Relaxed crystal structures

Ac2O2(CN2) (P-3m1), relaxed in r2SCAN+rVV10:
{"group": "P-3m1", "cell": {"a": 4.145, "c": 8.534}, "sites": [["Ac", "2d", "1/3", "2/3", 0.3137], ["C", "1a", 0, 0, 0], ["O", "2d", "1/3", "2/3", 0.6039], ["N", "2c", 0, 0, 0.1441]]}

ThO(CO3) (Pmm2), relaxed in r2SCAN+rVV10:
{"group": "Pmm2", "cell": {"a": 4.959, "b": 4.289, "c": 4.419}, "sites": [["Th", "1a", 0, 0, 0], ["C", "1c", 0.5, 0, 0.3877], ["O", "1c", 0.5, 0, 0.0947], ["O", "2e", 0.2707, 0, 0.5185], ["O", "1b", 0, 0.5, 0.0384]]}

ThO(CO3) (P-6m2), relaxed in r2SCAN+rVV10:
{"group": "P-6m2", "cell": {"a": 5.136, "c": 4.297}, "sites": [["Th", "1a", 0, 0, 0], ["O", "1b", 0, 0, 0.5], ["C", "1c", "1/3", "2/3", 0], ["O", "3j", 0.4777, 0.5223, 0]]}

ThO(CO3) (Amm2), relaxed in r2SCAN+rVV10:
{"group": "Amm2", "cell": {"a": 5.033, "b": 3.955, "c": 7.035}, "sites": [["Th", "2a", 0, 0, 0], ["C", "2b", 0.5, 0, 0.2512], ["O", "2a", 0, 0, 0.6659], ["O", "2b", 0.5, 0, 0.0684], ["O", "4c", 0.2763, 0, 0.3375]]}

ZrO(CO3) (Amm2), relaxed in r2SCAN+rVV10:
{"group": "Amm2", "cell": {"a": 4.823, "b": 3.216, "c": 7.529}, "sites": [["Zr", "2a", 0, 0, 0], ["C", "2b", 0.5, 0, 0.2884], ["O", "2a", 0, 0, 0.6623], ["O", "2b", 0.5, 0, 0.1225], ["O", "4c", 0.2712, 0, 0.3776]]}

SnO(CO3) (Amm2), relaxed in r2SCAN+rVV10:
{"group": "Amm2", "cell": {"a": 4.864, "b": 3.156, "c": 7.53}, "sites": [["Sn", "2a", 0, 0, 0], ["C", "2b", 0.5, 0, 0.2959], ["O", "2a", 0, 0, 0.6696], ["O", "2b", 0.5, 0, 0.1324], ["O", "4c", 0.2708, 0, 0.387]]}
